Relaxed surfaces of NiNb2S5 (Cmcm)

Miller indices refer to the conventional cell with roughly a = 3.4 Å, b = 13.3 Å, c = 15.2 Å. A slab's termination, or an adsorbate's site, needn't be the most stable one. Unless it was free, the lattice is the bulk crystal's, which may come from another functional.

A (010) slab (8 Nb, 4 Ni and 20 S atoms), relaxed in RPBE:
32
Lattice="3.4139 0 0 0 15.2071 0 0 0 24.8203" pbc="T T F"
S 0 9.679 6.368
S 0 13.132 6.368
S 1.707 0.772 7.17
S 1.707 6.831 7.17
S 0 3.802 7.638
Ni 0 11.405 7.771
Nb 1.707 9.223 8.081
Nb 1.707 13.588 8.081
Nb 0 1.619 8.812
Nb 0 5.985 8.812
Ni 1.707 3.802 9.121
S 1.707 11.405 9.254
S 0 8.376 9.722
S 0 14.435 9.722
S 1.707 2.075 10.525
S 1.707 5.528 10.525
S 1.707 9.679 14.296
S 1.707 13.132 14.296
S 0 0.772 15.098
S 0 6.831 15.098
S 1.707 3.802 15.566
Ni 1.707 11.405 15.699
Nb 0 9.222 16.009
Nb 0 13.588 16.009
Nb 1.707 1.619 16.739
Nb 1.707 5.984 16.739
Ni 0 3.802 17.049
S 0 11.405 17.182
S 1.707 8.376 17.65
S 1.707 14.435 17.65
S 0 2.075 18.453
S 0 5.528 18.453

A (010) slab with H added as an adsorbate (1 H, 16 Nb, 8 Ni and 40 S atoms), relaxed in RPBE with the first 36 atoms held:
65
Lattice="6.8278 0 0 0 15.2071 0 0 0 24.8203" pbc="T T F"
S 0 9.679 5.118
S 3.414 9.679 5.118
S 0 13.132 5.118
S 3.414 13.132 5.118
S 1.707 0.772 5.92
S 5.121 0.772 5.92
S 1.707 6.831 5.92
S 5.121 6.831 5.92
S 0 3.802 6.388
S 3.414 3.802 6.388
Ni 0 11.405 6.521
Ni 3.414 11.405 6.521
Nb 1.707 9.223 6.831
Nb 5.121 9.223 6.831
Nb 1.707 13.588 6.831
Nb 5.121 13.588 6.831
Nb 0 1.619 7.562
Nb 3.414 1.619 7.562
Nb 0 5.985 7.562
Nb 3.414 5.985 7.562
Ni 1.707 3.802 7.871
Ni 5.121 3.802 7.871
S 1.707 11.405 8.004
S 5.121 11.405 8.004
S 0 8.376 8.472
S 3.414 8.376 8.472
S 0 14.435 8.472
S 3.414 14.435 8.472
S 1.707 2.075 9.275
S 5.121 2.075 9.275
S 1.707 5.528 9.275
S 5.121 5.528 9.275
S 1.707 9.679 13.046
S 5.121 9.679 13.046
S 1.707 13.132 13.046
S 5.121 13.132 13.046
S 0.008 6.838 13.889
S 3.406 6.838 13.889
S 0.041 0.786 13.996
S 3.373 0.786 13.996
S 1.707 3.876 14.407
S 5.121 3.856 14.407
Ni 1.707 11.4 14.451
Ni 5.121 11.389 14.46
Nb 3.462 13.529 14.744
Nb 6.78 13.529 14.744
Nb 0.003 9.198 14.755
Nb 3.411 9.198 14.755
Nb 5.121 1.674 15.537
Nb 1.707 1.808 15.621
Nb 1.707 6.072 15.602
Nb 5.121 6.068 15.561
Ni 3.433 3.878 15.901
Ni 6.809 3.878 15.901
S 0.002 11.414 15.946
S 3.412 11.414 15.946
S 5.121 8.434 16.444
S 5.121 14.425 16.408
S 1.707 14.489 16.373
S 1.707 8.441 16.452
S 3.432 2.131 17.297
S 6.81 2.131 17.297
S 3.423 5.602 17.294
S 6.819 5.602 17.294
H 1.707 14.013 17.644

A (010) slab with H added as an adsorbate (1 H, 16 Nb, 8 Ni and 40 S atoms), relaxed in RPBE with the first 36 atoms held:
65
Lattice="6.8278 0 0 0 15.2071 0 0 0 24.8203" pbc="T T F"
S 0 9.679 5.118
S 3.414 9.679 5.118
S 0 13.132 5.118
S 3.414 13.132 5.118
S 1.707 0.772 5.92
S 5.121 0.772 5.92
S 1.707 6.831 5.92
S 5.121 6.831 5.92
S 0 3.802 6.388
S 3.414 3.802 6.388
Ni 0 11.405 6.521
Ni 3.414 11.405 6.521
Nb 1.707 9.223 6.831
Nb 5.121 9.223 6.831
Nb 1.707 13.588 6.831
Nb 5.121 13.588 6.831
Nb 0 1.619 7.562
Nb 3.414 1.619 7.562
Nb 0 5.985 7.562
Nb 3.414 5.985 7.562
Ni 1.707 3.802 7.871
Ni 5.121 3.802 7.871
S 1.707 11.405 8.004
S 5.121 11.405 8.004
S 0 8.376 8.472
S 3.414 8.376 8.472
S 0 14.435 8.472
S 3.414 14.435 8.472
S 1.707 2.075 9.275
S 5.121 2.075 9.275
S 1.707 5.528 9.275
S 5.121 5.528 9.275
S 1.707 9.679 13.046
S 5.121 9.679 13.046
S 1.707 13.132 13.046
S 5.121 13.132 13.046
S 3.412 0.795 13.893
S 6.827 0.822 13.868
S 3.412 6.809 13.893
S 6.827 6.781 13.868
S 1.706 3.802 14.4
S 5.112 3.802 14.399
Ni 1.754 11.405 14.447
Ni 5.064 11.405 14.448
Nb 6.823 9.116 14.68
Nb 6.823 13.694 14.68
Nb 3.409 9.164 14.802
Nb 3.409 13.646 14.802
Nb 1.706 1.619 15.564
Nb 5.111 1.618 15.563
Nb 1.706 5.985 15.564
Nb 5.111 5.986 15.563
S 6.822 11.405 15.83
Ni 3.409 3.802 15.887
Ni 6.822 3.802 15.88
S 3.409 11.405 15.93
S 1.691 8.397 16.432
S 5.137 8.397 16.431
S 1.691 14.414 16.432
S 5.137 14.414 16.431
H 6.817 11.405 17.203
S 3.412 2.061 17.277
S 6.825 2.065 17.272
S 3.412 5.542 17.277
S 6.825 5.539 17.272

A (010) slab with C added as an adsorbate (1 C, 16 Nb, 8 Ni and 40 S atoms), relaxed in RPBE with the first 36 atoms held:
65
Lattice="6.8278 0 0 0 15.2071 0 0 0 24.8203" pbc="T T F"
S 0 9.679 5.118
S 3.414 9.679 5.118
S 0 13.132 5.118
S 3.414 13.132 5.118
S 1.707 0.772 5.92
S 5.121 0.772 5.92
S 1.707 6.831 5.92
S 5.121 6.831 5.92
S 0 3.802 6.388
S 3.414 3.802 6.388
Ni 0 11.405 6.521
Ni 3.414 11.405 6.521
Nb 1.707 9.223 6.831
Nb 5.121 9.223 6.831
Nb 1.707 13.588 6.831
Nb 5.121 13.588 6.831
Nb 0 1.619 7.562
Nb 3.414 1.619 7.562
Nb 0 5.985 7.562
Nb 3.414 5.985 7.562
Ni 1.707 3.802 7.871
Ni 5.121 3.802 7.871
S 1.707 11.405 8.004
S 5.121 11.405 8.004
S 0 8.376 8.472
S 3.414 8.376 8.472
S 0 14.435 8.472
S 3.414 14.435 8.472
S 1.707 2.075 9.275
S 5.121 2.075 9.275
S 1.707 5.528 9.275
S 5.121 5.528 9.275
S 1.707 9.679 13.046
S 5.121 9.679 13.046
S 1.707 13.132 13.046
S 5.121 13.132 13.046
S 1.707 3.802 13.707
S 3.441 0.782 13.89
S 6.801 0.782 13.89
S 3.441 6.821 13.89
S 6.801 6.821 13.89
Ni 1.707 11.405 14.448
Ni 5.121 11.405 14.45
S 5.121 3.802 14.477
Nb 0.004 9.223 14.767
Nb 3.41 9.223 14.767
Nb 0.004 13.588 14.767
Nb 3.41 13.588 14.767
Nb 1.707 1.697 15.381
Nb 1.707 5.907 15.381
C 1.707 3.802 15.486
Nb 5.121 1.605 15.64
Nb 5.121 5.999 15.64
S 0.006 11.405 15.933
S 3.408 11.405 15.933
Ni 3.61 3.802 16.132
Ni 6.632 3.802 16.132
S 1.707 8.345 16.379
S 5.121 8.433 16.422
S 5.121 14.378 16.422
S 1.707 14.465 16.379
S 0.022 1.934 17.312
S 3.392 1.934 17.312
S 0.022 5.67 17.312
S 3.392 5.67 17.312

A (010) slab (16 Nb, 8 Ni and 40 S atoms), relaxed in RPBE with the first 36 atoms held:
64
Lattice="6.8278 0 0 0 15.2071 0 0 0 24.8203" pbc="T T F"
S 0 9.679 5.118
S 3.414 9.679 5.118
S 0 13.132 5.118
S 3.414 13.132 5.118
S 1.707 0.772 5.92
S 5.121 0.772 5.92
S 1.707 6.831 5.92
S 5.121 6.831 5.92
S 0 3.802 6.388
S 3.414 3.802 6.388
Ni 0 11.405 6.521
Ni 3.414 11.405 6.521
Nb 1.707 9.223 6.831
Nb 5.121 9.223 6.831
Nb 1.707 13.588 6.831
Nb 5.121 13.588 6.831
Nb 0 1.619 7.562
Nb 3.414 1.619 7.562
Nb 0 5.985 7.562
Nb 3.414 5.985 7.562
Ni 1.707 3.802 7.871
Ni 5.121 3.802 7.871
S 1.707 11.405 8.004
S 5.121 11.405 8.004
S 0 8.376 8.472
S 3.414 8.376 8.472
S 0 14.435 8.472
S 3.414 14.435 8.472
S 1.707 2.075 9.275
S 5.121 2.075 9.275
S 1.707 5.528 9.275
S 5.121 5.528 9.275
S 1.707 9.679 13.046
S 5.121 9.679 13.046
S 1.707 13.132 13.046
S 5.121 13.132 13.046
S 0.001 0.773 13.847
S 3.413 0.773 13.847
S 0.001 6.831 13.847
S 3.413 6.831 13.847
S 1.707 3.802 14.321
S 5.121 3.802 14.321
Ni 1.707 11.405 14.449
Ni 5.121 11.405 14.449
Nb 0 9.219 14.759
Nb 3.414 9.219 14.759
Nb 0 13.592 14.759
Nb 3.414 13.592 14.759
Nb 1.707 1.617 15.493
Nb 5.121 1.614 15.489
Nb 1.707 5.987 15.493
Nb 5.121 5.989 15.489
Ni 0 3.802 15.802
Ni 3.414 3.802 15.802
S 0 11.405 15.929
S 3.414 11.405 15.929
S 1.707 8.376 16.403
S 5.121 8.376 16.403
S 1.707 14.435 16.403
S 5.121 14.434 16.403
S 3.415 2.075 17.204
S 6.827 2.075 17.204
S 3.415 5.529 17.204
S 6.827 5.529 17.204

A (010) slab (8 Nb, 4 Ni and 20 S atoms), relaxed in r2SCAN+rVV10:
32
Lattice="3.4139 0 0 0 15.2071 0 0 0 24.7724" pbc="T T F"
S 0 9.717 7.365
S 0 13.093 7.365
S 1.707 0.726 8.07
S 1.707 6.877 8.07
S 0 3.802 8.467
Ni 0 11.405 8.768
Nb 1.707 9.256 9.04
Nb 1.707 13.555 9.04
Nb 0 1.654 9.638
Nb 0 5.95 9.638
Ni 1.707 3.802 9.914
S 1.707 11.405 10.214
S 0 8.331 10.608
S 0 14.48 10.608
S 1.707 2.11 11.311
S 1.707 5.494 11.311
S 1.707 9.713 13.461
S 1.707 13.097 13.461
S 0 0.727 14.165
S 0 6.876 14.165
S 1.707 3.802 14.558
Ni 1.707 11.405 14.858
Nb 0 9.257 15.134
Nb 0 13.553 15.134
Nb 1.707 1.652 15.732
Nb 1.707 5.951 15.732
Ni 0 3.802 16.005
S 0 11.405 16.306
S 1.707 8.33 16.702
S 1.707 14.481 16.702
S 0 2.114 17.407
S 0 5.49 17.407

A (021) slab (8 Nb, 4 Ni and 20 S atoms), relaxed in r2SCAN+rVV10:
32
Lattice="3.4139 0 0 1.7069 16.3729 0 0 0 28.1302" pbc="T T F"
S 1.707 15.027 7.578
S 1.707 11.726 8.632
Nb 3.414 15.929 9.086
Ni 1.707 13.748 9.421
S 3.414 1.123 9.742
S 3.414 9.284 10.294
Nb 3.414 11.814 10.372
S 3.414 14.299 10.769
S 1.707 6.558 11.802
Nb 1.707 8.986 12.112
S 1.707 11.552 12.171
S 3.414 3.552 12.604
S 1.707 0.686 13.056
Ni 3.414 7.099 13.142
Nb 1.707 5.001 13.702
S 3.414 9.18 13.827
S 3.414 13.939 14.303
Nb 3.414 1.744 14.428
Ni 3.414 16.019 14.988
S 3.414 6.059 15.074
S 1.707 3.194 15.526
S 1.707 11.566 15.959
Nb 1.707 14.132 16.018
S 3.414 0.188 16.328
S 3.414 8.819 17.362
Nb 3.414 11.305 17.759
S 3.414 13.835 17.836
S 1.707 5.623 18.388
Ni 1.707 9.37 18.709
Nb 3.414 7.189 19.044
S 1.707 11.393 19.498
S 1.707 8.091 20.552

A (041) slab (16 Nb, 8 Ni and 40 S atoms), relaxed in r2SCAN+rVV10:
64
Lattice="3.4139 0 0 1.7069 31.0135 0 0 0 29.7027" pbc="T T F"
S 1.707 29.314 7.65
S 1.707 25.881 8.117
Ni 1.707 27.736 9.243
S 3.414 23.193 9.322
Nb 3.414 29.942 9.291
Nb 3.414 25.668 9.845
S 3.414 0.358 10.207
S 1.707 14.24 10.302
S 1.707 20.257 10.291
S 3.414 17.164 10.468
S 3.414 28.045 10.666
S 1.707 10.922 10.937
Nb 1.707 22.58 11.058
S 1.707 25.09 11.571
Ni 3.414 20.526 11.713
Nb 1.707 18.359 11.84
Nb 3.414 15.004 11.862
Ni 1.707 12.844 11.997
S 3.414 8.262 12.171
Nb 3.414 10.783 12.669
S 3.414 22.44 12.782
S 1.707 5.309 13.178
S 1.707 16.204 13.233
S 3.414 2.211 13.446
S 3.414 13.116 13.418
S 3.414 19.121 13.399
S 3.414 30.323 13.389
Nb 1.707 7.65 13.889
S 3.414 27.026 14.086
S 1.707 10.178 14.383
Ni 3.414 5.609 14.592
Nb 1.707 3.449 14.779
Nb 3.414 0.112 14.924
Ni 3.414 28.965 15.111
S 1.707 24.396 15.32
S 3.414 7.548 15.617
Nb 1.707 26.925 15.813
S 1.707 1.35 16.257
S 3.414 4.251 16.314
S 3.414 15.454 16.304
S 3.414 21.459 16.285
S 1.707 18.37 16.47
S 1.707 29.265 16.525
S 3.414 12.135 16.921
Nb 3.414 23.792 17.033
S 3.414 26.313 17.532
Ni 1.707 21.73 17.706
Nb 3.414 19.57 17.84
Nb 1.707 16.216 17.862
Ni 3.414 14.049 17.99
S 1.707 9.485 18.131
Nb 1.707 11.994 18.645
S 1.707 23.653 18.766
S 3.414 6.53 19.037
S 3.414 17.411 19.235
S 1.707 14.317 19.412
S 1.707 20.334 19.401
S 1.707 3.203 19.496
Nb 3.414 8.907 19.857
Nb 3.414 4.633 20.412
S 3.414 11.381 20.381
Ni 1.707 6.839 20.46
S 1.707 8.694 21.586
S 1.707 5.261 22.053
